Relaxed structures: amorphous Hf35Lu34Zr31 oxide

A learned potential made each cell by melting and quenching, and DFT then relaxed it at 0 K.

A cell of the glass, with its volume free (Hf12Lu12O64Zr11), relaxed in r2SCAN+rVV10:
99
Lattice="10.8589 0 0 0 10.8589 0 0 0 10.8589" pbc="T T T"
O 1.338 6.281 0.071
O 5.232 1.867 0.181
O 1.774 0.852 0.323
O 2.9 9.062 0.388
O 5.334 10.302 1.361
O 3.142 4.157 1.465
O 6.599 4.217 1.546
Hf 4.884 3.2 1.59
Zr 0.105 5.098 1.553
Zr 8.614 7.709 1.622
Lu 4.687 8.263 1.567
O 3.52 6.533 1.76
O 6.631 6.956 1.755
O 10.512 7.096 1.824
Lu 0.612 10.31 1.78
Lu 9.098 2.429 1.96
O 9.292 9.528 1.973
O 9.097 4.635 2.16
O 0.385 3.196 2.276
O 7.503 1.124 2.803
O 10.333 0.962 3.036
O 4.526 1.812 3.011
O 1.33 8.769 3.056
Hf 5.759 0.203 3.178
O 2.046 0.462 3.296
Hf 3.198 5.354 3.34
Lu 7.246 5.203 3.384
O 1.159 5.667 3.426
O 8.766 6.929 3.555
O 4.252 9.33 3.58
Zr 1.154 2.214 3.778
O 5.066 4.347 3.76
Hf 0.078 7.362 3.885
Lu 8.823 10.528 3.852
O 6.848 9.448 4.138
O 2.66 3.493 4.177
Zr 2.348 9.747 4.495
O 3.703 6.75 4.675
O 8.062 3.684 4.841
O 9.984 8.999 4.823
O 6.347 6.685 4.879
O 5.826 1.294 5.101
Hf 4.392 2.828 5.132
Zr 5.189 8.338 5.195
O 0.159 2.681 5.498
Lu 8.219 7.747 5.462
O 1.589 7.977 5.514
O 10.357 6.693 5.771
O 0.877 10.589 5.936
O 8.72 0.506 5.952
Hf 7.412 2.173 6.049
O 3.768 9.694 6.035
O 3.061 1.682 6.171
Lu 9.829 4.628 6.222
O 3.685 4.31 6.645
Lu 2.729 6.317 6.646
Lu 6.017 5.486 6.744
O 8.067 5.962 6.662
O 5.934 3.329 6.804
Zr 0.206 8.685 6.801
O 6.513 8.992 6.792
Hf 10.536 1.262 6.855
O 4.68 7.228 7.047
O 1.169 4.814 7.155
O 8.959 2.777 7.291
O 9.076 8.675 7.278
Zr 3.158 10.836 7.556
Hf 2.318 3.043 7.777
Hf 7.839 10.247 7.871
O 6.906 1.148 8.024
O 1.441 0.925 8.102
O 1.809 9.252 8.139
O 9.724 0.165 8.408
O 9.674 5.066 8.382
O 0.254 2.728 8.51
Lu 8.666 6.976 8.59
O 0.083 7.344 8.626
O 3.759 1.723 8.697
O 6.541 6.299 8.738
Zr 5.464 8.168 8.714
O 2.689 6.68 8.908
O 4.376 9.919 8.975
Lu 5.683 2.663 9.084
Hf 0.72 5.366 9.107
Zr 9.228 3.281 9.332
O 7.243 8.986 9.312
O 2.4 4.147 9.46
O 7.419 3.881 9.805
Hf 0.309 0.798 9.851
Zr 1.561 8.293 9.935
O 4.947 4.447 10.359
O 4.951 7.136 10.501
O 0.194 9.713 10.526
O 10.533 4.335 10.58
Hf 3.356 5.628 10.712
O 8.462 6.653 10.717
Lu 3.854 0.234 10.803
O 9.634 1.773 10.798
Zr 6.624 5.648 10.823

A cell of the glass, with its volume free (Hf13Lu12O66Zr11), relaxed in r2SCAN+rVV10:
102
Lattice="10.9535 0 0 0 10.9535 0 0 0 10.9535" pbc="T T T"
Lu 10.848 5.563 0.04
O 6.122 6.42 0
O 2.558 9.521 0
O 2.493 1.867 0.074
Hf 8.1 2.373 0.16
O 0.228 7.717 0.332
O 7.076 4.119 0.541
O 8.838 5.906 0.628
O 3.872 4.079 0.675
Hf 4.005 6.143 0.746
O 4.319 0.357 0.75
O 0.709 3.554 0.892
Hf 6.305 10.685 0.854
Zr 0.541 1.325 1.043
Hf 9.595 8.641 1.263
O 10.365 10.541 1.333
O 6.304 1.746 1.407
Zr 4.195 2.203 1.703
Hf 7.101 5.741 1.82
O 3.028 7.553 1.84
O 1.885 0.17 1.931
Hf 3.36 9.677 1.94
O 7.996 9.951 1.909
O 8.854 2.187 1.956
O 5.376 9.187 1.977
O 0.187 5.814 2.301
O 5.231 6.191 2.503
O 8.171 7.37 2.51
Zr 1.073 3.966 2.819
O 2.704 2.696 3.03
Lu 9.256 0.399 3.083
O 0.232 1.871 3.071
O 5.208 3.392 3.151
O 10.415 8.2 3.226
O 4.066 0.504 3.259
Lu 7.214 2.671 3.347
O 8.009 4.758 3.32
O 2.603 5.242 3.49
Lu 1.61 7.282 3.548
Lu 6.931 9.003 3.53
Zr 9.658 6.057 3.615
O 2.449 9.271 3.728
O 6.847 0.411 3.754
Lu 1.866 0.436 4.075
O 10.554 4.199 4.172
Zr 4.778 6.858 4.377
Hf 3.729 3.755 4.531
O 6.742 7.083 4.761
O 10.493 10.895 4.795
O 8.731 1.894 4.864
Hf 5.145 0.354 4.982
O 5.05 9.109 4.951
O 10.908 6.6 5.157
Hf 10.656 2.518 5.321
O 8.12 9.342 5.324
O 1.673 2.153 5.438
O 2.998 7.148 5.383
Lu 10.261 8.754 5.399
O 4.853 5.244 5.483
O 4.64 2.27 5.576
O 3.325 0.036 6.018
O 2.603 4.325 6.242
O 1.266 9.138 6.186
Hf 8.589 0.352 6.287
O 6.551 0.285 6.43
Zr 3.271 8.974 6.376
Hf 7.126 7.763 6.616
O 10.171 3.858 6.803
O 9.125 7.351 6.867
O 10.558 1.325 7.016
Lu 3.141 2.226 7.185
O 4.888 7.576 7.236
Zr 3.501 5.738 7.279
Lu 10.877 5.794 7.284
O 9.678 9.91 7.349
Lu 0.788 10.515 7.725
O 8.279 1.457 7.966
O 1.862 6.666 8.006
O 7.256 9.144 8.091
O 7.055 6.483 8.304
O 2.863 9.519 8.384
Zr 10.018 2.603 8.515
Lu 6.508 0.307 8.557
O 4.589 1.257 8.62
O 3.549 4.121 8.61
O 1.879 1.208 8.656
Hf 9.273 8.394 8.748
O 0.248 8.898 9.037
O 9.707 6.315 9.143
O 0.516 4.121 9.177
O 8.487 3.668 9.435
Lu 5.736 7.953 9.391
Zr 3.379 0.162 9.792
Hf 7.824 5.483 9.88
Zr 1.866 7.937 9.926
O 3.858 7.216 9.972
O 5.432 9.961 10.023
Zr 2.309 3.744 10.163
O 7.518 0.61 10.431
O 10.107 1.77 10.403
O 8.409 8.507 10.526
O 2.071 5.768 10.819

A cell of the glass, with its volume free (Hf12Lu12O64Zr11), relaxed in r2SCAN+rVV10:
99
Lattice="10.7286 0 0 0 10.7286 0 0 0 10.7286" pbc="T T T"
Hf 5.162 4.764 0.065
O 10.473 0.673 0.25
Zr 7.862 7.549 0.234
Hf 3.612 7.791 0.262
O 2.883 9.658 0.423
O 1.441 7.344 0.631
O 5.614 8.568 0.577
O 7.397 1.126 0.785
O 4.777 0.746 0.865
O 9.529 2.997 0.854
O 6.937 3.811 0.927
Lu 0.673 9.503 0.906
O 9.467 6.116 0.965
O 1.622 4.7 1.31
O 4.223 6.122 1.279
Zr 0.971 2.738 1.43
O 2.32 1.165 1.455
O 4.399 3.551 1.561
O 7.039 6.444 1.884
O 7.882 8.889 1.921
Lu 9.095 1.047 2.041
Lu 5.916 2.134 2.197
Hf 8.301 4.672 2.196
Zr 0.48 6.207 2.254
Hf 3.604 10.414 2.345
O 3.992 8.357 2.476
O 10.157 9.958 2.585
Zr 3.314 4.87 2.716
Hf 5.994 8.075 2.689
O 1.865 9.439 2.886
O 10.264 4.504 2.997
O 0.066 1.779 3.059
O 7.896 2.621 3.114
O 5.58 10.263 3.095
O 2.076 3.338 3.419
O 2.057 6.372 3.54
O 10.169 7.264 3.725
Hf 9.001 8.875 3.792
O 7.586 5.083 4.017
O 3.283 0.471 4.203
O 5.337 2.17 4.247
Lu 0.936 0.009 4.3
O 7.121 8.484 4.357
O 4.144 4.396 4.493
O 5.054 6.846 4.494
Lu 3.106 8.112 4.487
Hf 0.19 3.232 4.556
O 9.374 10.545 4.941
Hf 3.345 2.493 5.099
Lu 7.221 3.27 5.118
Lu 5.355 0.08 5.211
O 1.401 1.866 5.391
Lu 7.361 6.646 5.427
O 1.361 8.984 5.574
O 9.321 2.568 5.742
O 0.226 4.765 5.857
Lu 0.405 6.928 5.864
Zr 4.312 5.575 6.133
O 9.119 7.752 6.143
O 6.821 1.445 6.34
O 2.726 6.791 6.307
O 4.263 9.205 6.291
O 4.202 1.395 6.569
Zr 8.651 0.642 6.659
O 3.11 3.905 6.737
O 8.296 4.947 6.667
O 5.821 4.025 6.805
O 7.492 9.685 7.034
O 5.983 6.678 7.135
Zr 9.96 3.878 7.531
Lu 2.284 8.903 7.592
O 0.814 2.554 7.767
O 10.036 10.378 7.838
Hf 5.501 2.222 7.863
O 0.392 7.78 7.978
Lu 5.514 8.694 7.975
Hf 9.047 8.61 8.065
Zr 7.141 5.31 8.331
O 9.136 2.017 8.407
Zr 2.365 3.79 8.623
O 0.692 4.976 8.59
O 8.603 6.8 8.9
O 1.863 10.624 8.918
Zr 0.216 1.1 9.04
O 3.693 7.944 9.006
O 6.843 1.256 9.088
O 3.931 2.376 9.126
O 4.76 10.487 9.129
O 8.79 4.344 9.22
O 6.269 3.683 9.278
O 3.684 5.056 9.488
O 7.346 9.019 9.452
Lu 10.708 6.569 9.79
O 6.362 6.258 10.031
O 1.614 2.417 10.149
Hf 7.978 2.697 10.127
Hf 3.182 0.85 10.217
O 9.789 8.534 10.337
Zr 6.28 10.483 10.47

A cell of the glass, with its volume free (Hf12Lu12O64Zr11), relaxed in r2SCAN+rVV10:
99
Lattice="10.8853 0 0 0 10.8853 0 0 0 10.8853" pbc="T T T"
Hf 8.491 1.938 0.033
O 5.174 1.767 0.123
O 9.92 3.386 0.129
Lu 5.894 3.907 0.195
Hf 5.421 10.627 0.15
O 9.18 5.953 0.737
O 1.394 7.394 0.68
O 7.539 0.178 0.754
O 9.4 8.935 0.753
O 1.418 9.958 0.98
O 9.962 0.905 1.074
Hf 5.411 7.308 1.149
Hf 3.073 5.13 1.212
O 7.378 2.947 1.537
Zr 1.08 1.005 1.627
O 4.539 9.275 1.616
O 5.343 5.334 1.672
Lu 10.691 4.642 1.8
Hf 9.059 7.402 2.076
Zr 2.506 8.594 2.14
O 3.677 6.905 2.347
O 7.058 7.444 2.349
O 3.684 3.676 2.575
O 1.661 5.293 2.642
Zr 8.762 10.705 2.571
O 2.957 0.726 2.662
O 1.052 2.638 2.837
O 6.791 10.182 3.094
O 10.048 6.215 3.235
O 9.552 3.664 3.333
O 10.846 0.159 3.399
Zr 7.725 3.165 3.492
O 0.995 8.406 3.506
O 8.958 8.925 3.502
Lu 4.775 10.599 3.629
O 8.443 1.345 3.912
Zr 2.881 2.379 3.895
Lu 4.568 5.285 3.866
O 3.229 9.215 4.077
Lu 0.964 6.403 4.332
Hf 7.042 8.421 4.253
O 6.485 4.447 4.457
Lu 10.538 2.102 4.557
O 5.689 6.947 4.642
O 4.682 1.516 4.719
Zr 1.271 10.034 4.865
O 1.636 1.163 5.168
O 3.003 6.226 5.277
O 3.774 3.746 5.369
O 5.669 9.48 5.382
O 8.147 7.363 5.542
O 0.913 4.174 5.598
O 8.671 4.047 5.922
Lu 4.104 7.978 5.958
Hf 7.106 5.664 6.099
O 0.074 6.699 6.278
O 10.607 9.848 6.259
O 2.42 9.399 6.48
O 9.778 1.767 6.6
Zr 4.961 2.416 6.572
O 6.8 1.365 6.722
Zr 2.669 4.799 6.795
Hf 10.31 4.893 6.827
O 6.359 3.855 7.162
O 5.686 6.533 7.192
Lu 9.554 8.027 7.245
Lu 6.143 10.31 7.353
Zr 8.072 2.692 7.572
O 4.256 0.814 7.725
O 8.591 6.015 7.659
Hf 10.486 0.32 7.759
O 3.501 3.258 7.94
O 7.75 9.039 7.873
O 4.561 8.868 8.038
O 3.256 6.38 8.07
O 1.141 4.888 8.198
Hf 2.884 10.117 8.288
O 1.399 0.769 8.415
O 9.742 3.785 8.432
Hf 5.098 7.088 8.993
O 10.121 9.593 8.979
O 9.001 1.098 9.075
O 1.924 8.611 9.236
O 10.666 7.019 9.346
O 6.409 0.018 9.365
Hf 1.749 6.495 9.521
Lu 0.615 3.289 9.63
O 7.484 3.283 9.644
Zr 3.59 2.007 9.747
Lu 8.591 5.29 9.715
Lu 8.09 9.69 9.87
O 6.441 5.934 10.104
O 3.642 10.791 10.12
O 6.064 8.529 10.467
O 3.827 3.897 10.557
O 3.816 6.7 10.612
Zr 0.309 8.813 10.57
O 1.839 1.967 10.834
O 1.389 4.89 10.85

A cell of the glass, with its volume free (Hf13Lu12O66Zr11), relaxed in r2SCAN+rVV10:
102
Lattice="11.0483 0 0 0 11.0483 0 0 0 11.0483" pbc="T T T"
O 7.614 5.081 0.009
O 0.332 1.238 0.24
O 2.668 2.158 0.243
O 9.941 3.662 0.217
O 4.813 5.186 0.39
O 2.836 6.914 0.388
O 8.702 0.173 0.621
Lu 6.625 0.774 0.754
Hf 2.077 0.233 0.959
O 5.78 2.732 1.028
O 0.196 8.243 1.031
Lu 9.303 9.164 0.966
O 8.231 7.203 1.078
O 4.313 0.397 1.231
Lu 0.77 3.182 1.302
Hf 8.848 4.903 1.586
O 2.826 9.402 1.637
Hf 3.99 2.483 1.836
Hf 3.661 5.856 1.892
O 2.723 4.143 2.065
O 5.42 8.366 2.081
O 0.648 10.636 2.23
O 8.216 3.33 2.634
O 10.635 4.688 2.719
Zr 7.088 7.537 2.838
Zr 4.47 9.96 2.775
O 2.513 1.424 2.933
O 6.231 0.181 2.963
O 7.625 5.635 3.019
Lu 1.223 8.681 3.045
O 8.436 9.017 2.989
O 10.816 2.054 3.176
O 2.423 6.76 3.347
O 4.98 5.988 3.437
O 4.846 2.955 3.615
O 10.784 7.249 3.901
Zr 0.823 0.573 4.022
Lu 6.493 4.212 4.14
Hf 9.48 3.083 4.197
Zr 0.745 5.591 4.272
O 2.834 9.996 4.262
O 0.007 9.941 4.628
O 5.412 9.524 4.71
O 7.507 2.096 4.845
O 2.568 4.49 4.865
Lu 9.427 8.688 4.898
Hf 6.593 0.271 4.975
Hf 3.631 6.2 5.044
O 7.536 7.258 5.033
Lu 3.361 2.487 5.07
O 10.828 4.207 5.406
O 4.723 0.733 5.72
O 1.541 1.523 5.745
O 8.174 4.266 5.749
O 9.848 1.826 5.819
O 5.264 5.179 5.878
O 1.75 6.676 5.911
O 7.753 9.809 5.903
O 4.228 7.835 6.117
Hf 3.684 9.912 6.14
Hf 6.263 8.32 6.221
O 10.166 7.5 6.654
Lu 8.545 6.146 6.846
O 1.775 9.481 6.839
Hf 8.182 2.506 6.93
Hf 0.328 2.766 6.903
O 7.102 0.84 7.121
O 3.801 2.861 7.121
Zr 0.932 7.647 7.482
O 5.437 9.716 7.516
Hf 4.968 4.398 7.665
O 7.287 7.675 7.808
O 1.094 4.248 7.935
Lu 5.187 1.282 8.004
O 6.599 3.254 7.983
O 3.393 11.027 8.031
O 9.71 3.102 8.181
Zr 1.383 10.777 8.426
O 1.206 1.758 8.538
Lu 7.756 10.147 8.458
O 3.384 5.165 8.636
O 9.504 0.349 8.785
O 8.916 5.927 8.9
O 3.051 7.988 9.024
O 0.352 9.156 8.973
O 5.936 5.564 9.079
Zr 2.481 3.299 9.335
O 0.653 6.698 9.298
Lu 10.643 4.775 9.428
O 4.566 2.941 9.489
Lu 4.423 9.657 9.566
O 6.073 0.004 9.759
Hf 4.195 6.495 9.918
Zr 7.523 6.988 9.978
O 5.599 7.936 10.146
O 8.388 8.811 10.059
O 2.256 10.248 10.256
Zr 9.557 1.503 10.4
O 7.636 2.238 10.373
Zr 6.301 3.739 10.388
Zr 1.415 8.133 10.518
O 1.383 4.305 10.599

A cell of the glass, with its volume free (Hf12Lu12O64Zr11), relaxed in r2SCAN+rVV10:
99
Lattice="10.93 0 0 0 10.93 0 0 0 10.93" pbc="T T T"
O 0.3 10.182 0.039
O 2.146 8.221 0.314
Hf 0.18 1.36 0.365
Lu 1.273 4.517 0.403
O 5.294 2.025 0.498
Zr 9.094 9.647 0.474
O 4.261 10.19 0.527
O 5.293 4.455 0.777
O 10.391 5.627 0.755
O 6.871 10.606 1.137
O 9.373 0.583 1.212
O 5.326 7.687 1.174
O 7.787 5.461 1.288
O 10.82 3.075 1.453
O 2.852 3.424 1.477
Hf 2.047 9.813 1.509
O 8.107 2.961 1.6
O 1.582 0.81 1.734
Zr 6.032 5.921 1.96
Zr 5.412 9.479 2.009
O 8.804 8.865 2.238
Hf 4.606 2.924 2.288
Hf 9.422 4.546 2.301
Zr 7.763 1.229 2.419
O 0.87 9.008 2.925
O 3.54 9.683 3.013
O 5.834 1.39 3.101
Lu 1.457 2.572 3.096
O 4.971 4.656 3.298
O 9.82 6.275 3.566
O 3.451 1.955 3.74
O 2.056 6.364 3.727
O 6.824 6.609 3.716
Hf 10.02 8.294 3.715
O 10.8 3.968 3.804
O 6.238 9.773 3.934
O 8.672 1.128 4.138
O 8.303 4.043 4.066
Lu 4.426 0.275 4.491
O 2.265 4.083 4.531
Lu 2.35 8.328 4.491
O 4.307 7.438 4.698
Zr 3.771 5.393 4.846
O 0.794 1.589 4.856
Hf 0.654 5.503 4.994
Hf 6.154 7.981 5.063
O 10.02 9.827 5.127
Zr 8.087 5.629 5.22
O 8.377 8.003 5.247
Lu 9.797 2.674 5.298
O 0.414 7.693 5.36
Lu 7.959 10.472 5.444
O 2.815 10.086 5.898
Lu 2.738 2.724 6.09
O 4.54 4.016 6.098
O 9.803 5.884 6.216
Lu 0.686 10.868 6.17
O 4.473 1.262 6.347
O 2.312 5.979 6.323
O 6.44 6.555 6.422
O 6.153 9.389 6.536
O 0.467 3.781 6.561
O 7.492 1.21 6.795
O 7.485 4.242 6.755
Zr 9.908 8.035 6.885
O 10.139 1.4 7.082
Lu 5.921 2.665 7.248
O 8.602 9.763 7.424
O 1.894 1.197 7.564
O 0.194 9.472 7.798
Zr 3.563 10.881 7.839
O 2.581 3.669 8.104
Zr 6.804 5.593 8.211
Zr 0.59 2.696 8.329
Zr 1.921 5.689 8.293
O 8.384 7.23 8.279
Hf 6.916 8.791 8.302
Hf 8.653 0.725 8.365
O 0.162 6.971 8.434
O 2.616 7.57 8.657
O 4.516 1.436 8.958
O 5.642 4.088 8.957
O 5.214 9.836 8.966
O 5.837 7.233 9.108
O 0.247 4.635 9.317
O 2.548 10.029 9.291
O 7.211 1.731 9.46
O 8.216 4.897 9.534
Hf 0.999 8.699 9.487
O 10.059 1.661 9.556
O 7.742 10.102 9.744
Hf 9.762 6.13 9.81
Lu 3.78 3.328 10.029
O 2.845 5.328 10.121
Lu 4.049 8.197 10.095
O 1.565 2.488 10.238
Hf 5.801 0.429 10.286
O 9.956 8.089 10.421
Lu 7.034 3.585 10.76
